CsLiHgTe2 (I-4m2)

The starting structure is a guess, made by putting other elements into another crystal's structure, and relaxing or resizing it with learned potentials.

GPAW relaxed the cell in PBEsol, with GPAW's PBE PAW data sets, plane waves to 550 eV, Gaussian smearing of 0.02 eV. A copy was also relaxed with the hybrid HSE06 (our DFT code) and the machine-learned potential PET-MAD-S 1.6.

Computing times, on virtual CPUs of a shared AMD EPYC server
Method | k-points | One run
PBEsol (GPAW) | 5×5×5 | not given
r2SCAN (our DFT code) | 5×5×5 | 14 s on 1 CPU
MS0 (VASP) | 5×5×5 | not given
LC-ωPBE (our DFT code) | 4×4×4 | 2.3 min on 1 CPU
HSE06 (our DFT code) | 4×4×4 | 84 s on 1 CPU
PET-MAD-S 1.6 | n/a | under 1 s on 1 CPU
One run is the wall time to compute the 5-atom cell from scratch, at fixed geometry with those k-points, plus any analysis of its bands, orbitals and charges, which differs between methods. Semilocal runs correct the energies, forces and stresses of LC-ωPBE (our DFT code) and HSE06 (our DFT code) for a coarse k-mesh, and a single run's time leaves them out.

Spin-orbit coupling is left out of the properties listed below, though the crystal holds Hg and Te. The HSE06 k-mesh is coarse, which can put its gap about 0.05 eV off.

The crystal is tetragonal (I-4m2). Its primitive cell in extended XYZ format, in Å:
5
Lattice="0 -4.602 0 -4.602 0 0 2.301 -2.301 -7.6921" pbc="T T T"
Li 0 -2.301 -3.846
Te -2.301 -2.301 -2.147
Te 0 -4.602 -5.545
Cs 0 0 0
Hg -2.301 -4.602 -3.846

Li has 4 Te at 2.86 Å; Hg has 4 Te at 2.86 Å.

Band gap (eV): PBEsol gives 0.78, HSE06 gives 1.53
Formation energy (eV/atom): PBEsol gives −0.793, HSE06 gives −0.911, PET-MAD-S 1.6 gives −0.930
Volume per atom (Å³): PBEsol gives 32.58, HSE06 gives 34.38, PET-MAD-S 1.6 gives 34.23
Bulk modulus (GPa): PBEsol gives 21, PET-MAD-S 1.6 gives 19
Harmonic-mean electron mass (m_e): PBEsol gives 0.115, HSE06 gives 0.161
Harmonic-mean hole mass (m_e): PBEsol gives 0.24, HSE06 gives 0.40

In PBEsol the gap is direct; the valence edge is mainly Te p. LC-ωPBE typically makes a semiconductor's gap 4.5 eV too wide. The hybrid LC-ωPBE in our DFT code disagrees on the band gap, giving 5.96 eV.

At 0 K, PBEsol finds no imaginary vibration at the zone centre.